Relaxed structures from a DFT study of these cases:
- (cyclopentadienyl)tris(dimethylamido)hafnium adsorbed on a full inhibitor layer of hexanethiol (bound by HexSH → C6H13S* + ½ H2; 6.1 per nm²) on bare Cu(111)
- the reaction [C6H13S]* + HfCp(NMe2)3 → NMe2* + [C6H13S]Hf(C5H5)(NMe2)2 (HfCp(NMe2)3 = (cyclopentadienyl)tris(dimethylamido)hafnium) at a full inhibitor layer of hexanethiol (bound by HexSH → C6H13S* + ½ H2; 6.1 per nm²) on bare Cu(111)
- the reaction HfCp(NMe2)3 → Hf(C5H5)(NMe2)2* + NMe2* (HfCp(NMe2)3 = (cyclopentadienyl)tris(dimethylamido)hafnium) at a full inhibitor layer of hexanethiol (bound by HexSH → C6H13S* + ½ H2; 6.1 per nm²) on bare Cu(111)
- the reaction HfCp(NMe2)3 → C11H22HfN3* + H* (by C-H scission; HfCp(NMe2)3 = (cyclopentadienyl)tris(dimethylamido)hafnium) at a full inhibitor layer of hexanethiol (bound by HexSH → C6H13S* + ½ H2; 6.1 per nm²) on bare Cu(111)
- (cyclopentadienyl)tris(dimethylamido)hafnium adsorbed on a full inhibitor layer of hexanethiol (bound by HexSH → C6H13S* + ½ H2; 6.1 per nm²), less one molecule per cell, on bare Cu(111)
- the reaction HfCp(NMe2)3 → C11H22HfN3* + H* (by C-H scission; HfCp(NMe2)3 = (cyclopentadienyl)tris(dimethylamido)hafnium) at a full inhibitor layer of hexanethiol (bound by HexSH → C6H13S* + ½ H2; 6.1 per nm²), less one molecule per cell, on bare Cu(111)
- the reaction [C6H13S]* + HfCp(NMe2)3 → NMe2* + [C6H13S]Hf(C5H5)(NMe2)2 (HfCp(NMe2)3 = (cyclopentadienyl)tris(dimethylamido)hafnium) at a full inhibitor layer of hexanethiol (bound by HexSH → C6H13S* + ½ H2; 6.1 per nm²), less one molecule per cell, on bare Cu(111)
- the reaction HfCp(NMe2)3 → Hf(C5H5)(NMe2)2* + NMe2* (HfCp(NMe2)3 = (cyclopentadienyl)tris(dimethylamido)hafnium) at a full inhibitor layer of hexanethiol (bound by HexSH → C6H13S* + ½ H2; 6.1 per nm²), less one molecule per cell, on bare Cu(111)

They can include metastable forms and reference structures, such as a clean host or a free molecule. Learned potentials proposed many of the starting structures, and made any amorphous part.

A slab (C65Cu108H140HfN3S9), relaxed in r2SCAN+rVV10 with the first 54 atoms held:
326
Lattice="13.0813 0 0 -6.5407 11.3288 0 0 0 37.5" pbc="T T F"
Cu 2.907 0 6
Cu 7.267 0 6
Cu 11.628 0 6
Cu 0.727 1.259 6
Cu 5.087 1.259 6
Cu 9.448 1.259 6
Cu -1.454 2.518 6
Cu 2.907 2.518 6
Cu 7.267 2.518 6
Cu 0.727 3.776 6
Cu 5.087 3.776 6
Cu 9.448 3.776 6
Cu -1.454 5.035 6
Cu 2.907 5.035 6
Cu 7.267 5.035 6
Cu -3.634 6.294 6
Cu 0.727 6.294 6
Cu 5.087 6.294 6
Cu -1.454 7.553 6
Cu 2.907 7.553 6
Cu 7.267 7.553 6
Cu -3.634 8.811 6
Cu 0.727 8.811 6
Cu 5.087 8.811 6
Cu -5.814 10.07 6
Cu -1.453 10.07 6
Cu 2.907 10.07 6
Cu 1.454 0 8.056
Cu 5.814 0 8.056
Cu 10.174 0 8.056
Cu -0.727 1.259 8.056
Cu 3.634 1.259 8.056
Cu 7.994 1.259 8.056
Cu 1.454 2.518 8.056
Cu 5.814 2.518 8.056
Cu 10.174 2.518 8.056
Cu -0.727 3.776 8.056
Cu 3.634 3.776 8.056
Cu 7.994 3.776 8.056
Cu -2.907 5.035 8.056
Cu 1.454 5.035 8.056
Cu 5.814 5.035 8.056
Cu -0.727 6.294 8.056
Cu 3.634 6.294 8.056
Cu 7.994 6.294 8.056
Cu -2.907 7.553 8.056
Cu 1.454 7.553 8.056
Cu 5.814 7.553 8.056
Cu -5.087 8.811 8.056
Cu -0.727 8.811 8.056
Cu 3.634 8.811 8.056
Cu -2.907 10.07 8.056
Cu 1.454 10.07 8.056
Cu 5.814 10.07 8.056
Cu 2.165 1.247 10.097
Cu 6.525 1.248 10.095
Cu 10.883 1.247 10.095
Cu 0 2.512 10.091
Cu 4.36 2.512 10.096
Cu 8.721 2.514 10.095
Cu 2.18 3.756 10.135
Cu 6.539 3.759 10.133
Cu 10.899 3.76 10.132
Cu -0.015 5.023 10.095
Cu 4.345 5.023 10.092
Cu 8.705 5.024 10.095
Cu -2.18 6.29 10.092
Cu 2.181 6.289 10.094
Cu 6.542 6.29 10.091
Cu 0 7.534 10.134
Cu 4.359 7.536 10.132
Cu 8.719 7.535 10.133
Cu -2.195 8.8 10.096
Cu 2.165 8.8 10.092
Cu 6.524 8.8 10.094
Cu -4.36 10.065 10.091
Cu 0.001 10.066 10.094
Cu 4.361 10.066 10.092
Cu -2.181 11.31 10.135
Cu 2.178 11.313 10.133
Cu 6.538 11.312 10.132
Cu 0.756 1.284 12.146
Cu 5.122 1.285 12.147
Cu 7.259 2.523 12.147
Cu 11.615 2.52 12.142
Cu 0.672 3.75 12.139
Cu 5.037 3.756 12.144
Cu 9.397 3.759 12.148
Cu -1.423 5.061 12.145
Cu 2.942 5.062 12.144
Cu 7.298 5.065 12.146
Cu 5.079 6.299 12.14
Cu 9.438 6.297 12.146
Cu -1.505 7.529 12.145
Cu 2.859 7.533 12.145
Cu 7.216 7.535 12.144
Cu -3.603 8.838 12.145
Cu 0.763 8.838 12.144
Cu 5.115 8.84 12.147
Cu 2.899 10.076 12.142
Cu 7.256 10.073 12.142
Cu -3.686 11.304 12.143
Cu 0.679 11.31 12.146
Cu 5.034 11.31 12.145
Cu 9.474 1.287 12.151
Cu 2.901 2.515 12.157
Cu 0.722 6.292 12.151
Cu -1.459 10.07 12.152
S 3.671 1.178 13.916
S 8 1.218 13.925
S 12.369 1.212 13.914
S 1.488 4.947 13.906
S 5.832 4.988 13.911
S 10.196 4.991 13.919
S -0.689 8.738 13.91
S 3.646 8.773 13.917
S 8.012 8.763 13.912
H 6.329 2.345 15.247
H -0.881 3.221 15.231
H 4.166 6.121 15.232
H -3.045 6.997 15.244
H 5.705 6.995 15.232
H 6.33 9.849 15.247
H 1.982 9.916 15.232
H -5.24 10.771 15.232
H 3.531 10.774 15.249
C 11.776 2.221 15.348
H 2.042 2.28 15.307
H 10.689 2.299 15.253
H 3.594 3.133 15.316
H 7.869 3.218 15.259
H -0.152 6.035 15.292
C 5.248 6.008 15.34
H 8.517 6.087 15.254
H 1.388 6.908 15.295
H -2.335 9.812 15.3
C 3.061 9.791 15.349
C 7.416 9.77 15.346
H -0.801 10.696 15.303
C 3.124 2.148 15.395
C 7.41 2.231 15.361
C 0.931 5.918 15.378
C 9.602 5.999 15.355
C -1.251 9.703 15.385
C -0.884 1.562 16.647
H 0.899 4.189 16.648
H 2.426 5.046 16.649
C 1.339 5.194 16.647
C 5.631 5.334 16.643
H 0.252 8.838 16.649
C -5.25 9.108 16.645
C 3.428 9.104 16.649
H 3.06 0.419 16.663
H 7.347 0.545 16.686
H 11.808 0.537 16.678
H 4.602 1.247 16.665
C 3.519 1.415 16.664
H 8.873 1.401 16.692
H 0.209 1.468 16.667
C 7.787 1.55 16.663
H 5.189 4.331 16.677
H 9.604 4.315 16.685
H -1.98 5.22 16.675
H 6.717 5.184 16.668
C -3.07 5.333 16.655
H -1.27 7.975 16.657
H 2.967 8.109 16.676
H 7.451 8.08 16.666
H 4.511 8.932 16.675
H -4.157 9.024 16.676
C -0.836 8.982 16.654
H -0.972 3.353 17.847
H 4.11 6.277 17.848
H 5.636 7.133 17.831
H 6.244 9.936 17.845
C 3.116 2.161 17.933
C 7.347 2.328 17.9
C 11.729 2.325 17.881
H 2.036 2.355 17.918
H 10.635 2.412 17.868
H 6.259 2.471 17.88
H 3.595 3.149 17.946
H 7.78 3.336 17.874
C 0.922 5.935 17.913
H -0.164 6.087 17.909
C 5.197 6.128 17.87
C 9.555 6.103 17.891
H 8.463 6.213 17.873
H 1.362 6.94 17.911
H -3.125 7.123 17.861
C -1.244 9.721 17.923
H -2.332 9.863 17.936
C 3.009 9.895 17.884
C 7.339 9.859 17.877
H 1.927 10.078 17.858
H -0.814 10.731 17.913
H -5.372 10.891 17.856
H 3.479 10.887 17.863
H 2.983 0.422 19.197
H 7.316 0.627 19.216
H 11.799 0.629 19.205
H 4.553 1.194 19.216
C 3.476 1.404 19.207
H 8.836 1.488 19.205
H 0.184 1.581 19.192
C 7.748 1.635 19.196
C -0.912 1.662 19.179
H 0.884 4.201 19.187
H 5.15 4.45 19.219
H 9.571 4.407 19.217
H 2.416 5.046 19.185
C 1.329 5.204 19.186
H -2.014 5.312 19.202
H 6.679 5.297 19.19
C -3.106 5.428 19.19
C 5.592 5.454 19.176
H -1.251 7.994 19.21
H 7.418 8.147 19.176
H 2.891 8.202 19.207
H 0.279 8.84 19.159
C -0.807 8.998 19.19
H 4.454 8.981 19.187
H -4.226 9.141 19.229
C 3.377 9.187 19.181
C 7.759 9.19 19.178
H 6.131 9.957 20.349
C -1.377 2.4 20.427
H 2.03 2.408 20.438
H 10.61 2.471 20.417
H -1.015 3.434 20.391
H 7.751 3.404 20.416
H -0.159 6.103 20.449
C -3.548 6.18 20.438
C 5.178 6.243 20.41
H 8.445 6.307 20.413
H 4.092 6.388 20.397
H 1.371 6.943 20.443
H -3.133 7.195 20.415
H 5.61 7.249 20.354
C 7.224 9.894 20.417
C 3.002 9.969 20.433
H 1.925 10.173 20.42
H -0.732 10.746 20.432
H -5.505 10.931 20.425
H 3.487 10.952 20.401
C 3.094 2.148 20.48
C 7.333 2.39 20.453
H 6.244 2.519 20.459
H 3.628 3.106 20.51
C 0.926 5.942 20.455
C -1.167 9.74 20.47
H -2.252 9.89 20.514
C -0.916 1.742 21.719
C 7.776 1.701 21.738
C 1.333 5.216 21.729
C -3.144 5.489 21.734
C 5.592 5.575 21.712
H 7.259 8.172 21.74
H 0.386 8.847 21.695
C -0.692 9.027 21.729
C 7.616 9.206 21.716
C 3.375 9.256 21.726
H 2.81 0.425 21.773
H 7.313 0.715 21.839
H 11.79 0.717 21.8
H 4.437 1.099 21.83
C 3.378 1.361 21.753
H 8.86 1.555 21.753
H 0.177 1.692 21.762
H 0.86 4.231 21.788
H 9.504 4.487 21.799
H 5.14 4.583 21.8
H 2.415 5.061 21.761
H -2.058 5.377 21.8
H 6.677 5.442 21.765
H -1.183 8.057 21.845
H 2.887 8.279 21.794
H 4.453 9.084 21.786
H -4.379 9.179 21.839
H -1.256 2.291 22.6
H 7.507 2.287 22.62
H 1.049 5.779 22.621
H -3.474 6.054 22.609
H 5.283 6.158 22.583
H -0.9 9.615 22.625
H 7.194 9.72 22.583
H 3.079 9.838 22.602
H 3.115 1.929 22.65
H 5.264 2.948 23.374
H -2.819 9.898 23.721
H 3.535 4.657 23.833
H 0.814 0.635 23.865
H 1.008 3.278 24.194
H -4.415 10.25 24.381
C 5.303 2.741 24.454
H 5.577 1.692 24.574
C -3.385 10.036 24.654
C 0.791 1.153 24.811
H 6.115 3.357 24.872
C 3.678 4.418 24.898
C 0.885 2.551 24.983
H -0.811 10.595 25.01
N 4.035 3.03 25.096
H -3.366 9.07 25.183
H 4.468 5.088 25.272
H 2.757 4.671 25.425
N -2.823 11.092 25.466
C -1.477 10.723 25.878
C 0.663 0.559 26.091
Hf 2.987 1.579 26.077
H -5.958 10.831 26.295
C 0.829 2.825 26.369
H -1.477 9.768 26.426
H 5.499 0.155 26.528
H 0.889 3.799 26.833
C 0.686 1.592 27.056
H 4.889 3.526 27.705
N 3.842 1.728 27.925
H 0.619 1.468 28.126
C 4.659 2.787 28.474
H -3.594 11.24 28.491
C 3.544 0.721 28.921
H 5.61 2.395 28.866
H 4.463 0.268 29.322
H 4.16 3.303 29.309
H 2.985 1.132 29.777

A slab (C65Cu108H140HfN3S9), relaxed in r2SCAN+rVV10 with the first 54 atoms held:
326
Lattice="13.0813 0 0 -6.5407 11.3288 0 0 0 37.5" pbc="T T F"
Cu 2.907 0 6
Cu 7.267 0 6
Cu 11.628 0 6
Cu 0.727 1.259 6
Cu 5.087 1.259 6
Cu 9.448 1.259 6
Cu -1.454 2.518 6
Cu 2.907 2.518 6
Cu 7.267 2.518 6
Cu 0.727 3.776 6
Cu 5.087 3.776 6
Cu 9.448 3.776 6
Cu -1.454 5.035 6
Cu 2.907 5.035 6
Cu 7.267 5.035 6
Cu -3.634 6.294 6
Cu 0.727 6.294 6
Cu 5.087 6.294 6
Cu -1.454 7.553 6
Cu 2.907 7.553 6
Cu 7.267 7.553 6
Cu -3.634 8.811 6
Cu 0.727 8.811 6
Cu 5.087 8.811 6
Cu -5.814 10.07 6
Cu -1.453 10.07 6
Cu 2.907 10.07 6
Cu 1.454 0 8.056
Cu 5.814 0 8.056
Cu 10.174 0 8.056
Cu -0.727 1.259 8.056
Cu 3.634 1.259 8.056
Cu 7.994 1.259 8.056
Cu 1.454 2.518 8.056
Cu 5.814 2.518 8.056
Cu 10.174 2.518 8.056
Cu -0.727 3.776 8.056
Cu 3.634 3.776 8.056
Cu 7.994 3.776 8.056
Cu -2.907 5.035 8.056
Cu 1.454 5.035 8.056
Cu 5.814 5.035 8.056
Cu -0.727 6.294 8.056
Cu 3.634 6.294 8.056
Cu 7.994 6.294 8.056
Cu -2.907 7.553 8.056
Cu 1.454 7.553 8.056
Cu 5.814 7.553 8.056
Cu -5.087 8.811 8.056
Cu -0.727 8.811 8.056
Cu 3.634 8.811 8.056
Cu -2.907 10.07 8.056
Cu 1.454 10.07 8.056
Cu 5.814 10.07 8.056
Cu 2.167 1.25 10.099
Cu 6.527 1.25 10.096
Cu 10.887 1.249 10.094
Cu 0.001 2.504 10.075
Cu 4.359 2.502 10.08
Cu 8.72 2.504 10.076
Cu 2.188 3.759 10.12
Cu 6.545 3.763 10.117
Cu 10.907 3.762 10.114
Cu -0.025 5.03 10.117
Cu 4.334 5.03 10.108
Cu 8.696 5.03 10.11
Cu -2.186 6.288 10.109
Cu 2.174 6.287 10.113
Cu 6.536 6.289 10.11
Cu -0.004 7.539 10.132
Cu 4.355 7.541 10.129
Cu 8.714 7.543 10.128
Cu -2.194 8.8 10.099
Cu 2.168 8.8 10.093
Cu 6.525 8.8 10.095
Cu -4.357 10.07 10.086
Cu 0.002 10.07 10.089
Cu 4.364 10.071 10.088
Cu -2.176 11.308 10.137
Cu 2.182 11.31 10.133
Cu 6.544 11.309 10.135
Cu -1.442 2.52 12.133
Cu 7.28 2.526 12.142
Cu 0.705 3.736 12.088
Cu 5.06 3.742 12.085
Cu 9.43 3.739 12.084
Cu 9.402 6.331 12.149
Cu -1.514 7.536 12.147
Cu 2.853 7.54 12.149
Cu -3.596 8.862 12.142
Cu 0.778 8.861 12.132
Cu 5.126 8.86 12.141
Cu 2.919 10.077 12.148
Cu -3.666 11.314 12.139
Cu 0.7 11.319 12.143
Cu 5.063 11.32 12.144
Cu 0.772 1.279 12.157
Cu 5.14 1.283 12.153
Cu 9.496 1.283 12.153
Cu 2.919 2.514 12.155
Cu -1.458 5.032 12.201
Cu 2.905 5.031 12.198
Cu 7.274 5.039 12.194
Cu 0.686 6.321 12.166
Cu 5.044 6.32 12.151
Cu 7.205 7.546 12.152
Cu -5.803 10.066 12.152
Cu -1.44 10.067 12.162
S 3.712 1.209 13.923
S -0.681 1.251 13.93
S 8.048 1.252 13.923
S 1.419 5.127 13.942
S 5.774 5.13 13.924
S -2.974 5.158 13.93
S -4.962 8.716 13.94
S -0.592 8.717 13.914
S 3.741 8.784 13.927
H -0.794 3.365 15.098
H -5.027 10.84 15.093
H 3.773 3.229 15.245
H 8.082 3.282 15.23
H -2.817 7.184 15.223
H -0.642 10.768 15.188
H 3.835 10.86 15.152
C -1.205 2.374 15.309
H 10.786 2.434 15.267
H 6.496 2.488 15.289
H 1.47 7.114 15.298
H 5.55 7.122 15.257
C -5.458 9.86 15.312
C 3.334 9.907 15.344
H 6.535 9.949 15.272
H 2.256 10.077 15.311
C 3.291 2.257 15.391
C 7.574 2.321 15.362
H 2.208 2.401 15.369
C 1.897 6.116 15.431
C -2.506 6.154 15.418
H 2.986 6.201 15.413
C 6.097 6.187 15.405
H 7.166 6.408 15.393
H -2.124 9.822 15.395
C -1.033 9.764 15.375
H -1.415 6.124 15.474
H 4.846 1.428 16.616
H 9.049 1.44 16.645
C -0.707 1.809 16.625
H 0.389 1.807 16.625
H 4.604 5.231 16.618
H 8.833 5.671 16.577
C -0.465 9.144 16.64
H 4.862 9.109 16.619
H -3.881 9.25 16.633
H 0.631 9.162 16.591
C -4.977 9.3 16.638
C 3.778 9.269 16.647
H 3.338 0.544 16.682
H 7.496 0.638 16.687
H 12.072 0.758 16.704
C 3.758 1.557 16.656
C 7.969 1.627 16.652
H 1.759 4.405 16.721
H 6.194 4.501 16.725
H 10.141 4.513 16.729
H 0.299 5.372 16.654
C 1.393 5.438 16.69
C 5.675 5.463 16.668
C -3.158 5.584 16.663
H -0.748 8.086 16.684
H 3.326 8.275 16.734
H 7.755 8.267 16.741
C -1.22 2.573 17.841
H 10.763 2.555 17.844
H -0.932 3.63 17.768
C -5.45 10.108 17.843
H 6.536 10.174 17.828
H -5.088 11.141 17.773
H 3.897 11.08 17.82
C 3.372 2.3 17.93
C 7.592 2.413 17.904
H 6.509 2.592 17.911
H 3.804 3.309 17.917
H 8.064 3.405 17.874
C -2.68 6.278 17.935
C 5.968 6.276 17.923
H 7.035 6.532 17.942
H 1.448 7.199 17.934
H 5.428 7.229 17.882
H -2.91 7.35 17.883
C -0.934 9.842 17.912
C 3.415 10.096 17.877
H 2.336 10.293 17.88
H -0.658 10.903 17.88
H 2.283 2.437 17.952
H -1.585 6.205 17.99
C 1.82 6.167 17.959
H 2.915 6.24 17.985
H -2.031 9.823 17.953
C -0.703 1.993 19.149
H 0.728 9.243 19.143
H 3.391 0.558 19.197
H 7.526 0.704 19.209
H 12.137 0.923 19.19
H 4.898 1.446 19.19
H 9.074 1.515 19.181
C 3.808 1.574 19.198
C 7.992 1.698 19.189
H 0.393 2.048 19.164
H 1.682 4.443 19.241
H 6.168 4.596 19.248
H 10.015 4.61 19.234
H 4.552 5.268 19.198
H 0.236 5.432 19.217
C 1.332 5.483 19.23
C 5.615 5.541 19.209
C -3.279 5.686 19.204
H 8.708 5.775 19.172
H -0.634 8.141 19.197
H 3.322 8.425 19.229
H 7.74 8.446 19.2
C -0.37 9.206 19.177
H 4.887 9.205 19.167
C 3.809 9.407 19.178
C -5.004 9.49 19.162
H -3.907 9.451 19.197
H -1.026 3.754 20.335
H 6.466 10.303 20.323
H 10.727 2.615 20.373
C -1.26 2.684 20.386
H 8.071 3.458 20.419
H 6.971 6.654 20.44
H 5.34 7.288 20.431
H -2.983 7.413 20.45
C -5.525 10.226 20.389
C 3.455 10.209 20.422
H 2.381 10.428 20.413
H -0.597 10.938 20.427
H 3.953 11.185 20.378
H -5.155 11.259 20.382
C 3.391 2.292 20.476
H 2.305 2.445 20.455
C 7.615 2.461 20.453
H 6.531 2.627 20.461
H 3.835 3.296 20.485
C 1.788 6.186 20.502
C -2.753 6.341 20.475
H -1.658 6.269 20.483
H 2.882 6.268 20.492
C 5.916 6.356 20.459
H 1.409 7.213 20.498
H -1.948 9.834 20.496
C -0.852 9.873 20.458
C 3.774 1.548 21.748
C 8.03 1.754 21.737
C -0.722 2.104 21.685
H 0.367 2.195 21.729
C 5.623 5.603 21.746
C 9.769 5.721 21.748
H 7.572 8.513 21.719
C -0.271 9.243 21.717
H 0.822 9.267 21.7
C -5.142 9.543 21.694
C 3.822 9.505 21.722
H 3.312 0.556 21.778
H 7.549 0.775 21.824
H 12.117 1.041 21.777
H 4.857 1.404 21.813
H 9.11 1.59 21.769
H 1.76 4.466 21.82
H 6.237 4.702 21.82
H 10.024 4.66 21.812
H 4.577 5.288 21.787
H 0.252 5.382 21.813
C 1.342 5.476 21.773
H 8.679 5.799 21.779
H -0.577 8.197 21.812
H 3.326 8.532 21.794
H 4.899 9.327 21.786
H -4.057 9.508 21.824
H 3.463 2.089 22.646
H 7.756 2.337 22.62
H -1.127 2.614 22.562
H -2.921 6.214 22.641
H 5.819 6.213 22.632
H -0.597 9.77 22.616
H -5.565 10.063 22.557
H 3.53 10.096 22.593
H 1.663 6.014 22.668
H 5.495 3.27 23.522
H 1.21 0.831 23.638
H -2.364 10.105 23.879
H 1.234 3.472 24.045
H 3.711 4.93 23.952
H -4.038 10.436 24.32
C 1.049 1.322 24.586
C 5.485 3.022 24.593
H 5.767 1.972 24.69
C -3.047 10.256 24.729
C 1.06 2.718 24.798
C 3.805 4.656 25.014
H 6.265 3.633 25.074
N 4.182 3.269 25.181
H -3.075 9.306 25.286
H -0.55 10.914 25.345
H 2.852 4.87 25.502
H 4.558 5.329 25.453
N 3.927 0.02 25.569
C 0.801 0.689 25.829
H -5.794 10.953 26
Hf 3.071 1.81 26.076
C -1.308 11.043 26.133
C 0.83 2.95 26.174
H 0.79 3.914 26.662
H -1.334 10.107 26.712
H 5.57 0.511 26.799
C 0.666 1.695 26.811
H 0.482 1.539 27.863
H 4.705 3.846 27.859
N 3.695 2.021 28.009
H 2.808 0.183 28.518
C 4.399 3.126 28.619
C 3.309 1.033 28.993
H 5.302 2.783 29.147
H 3.778 3.653 29.361
H 4.185 0.635 29.527
H 2.625 1.444 29.753
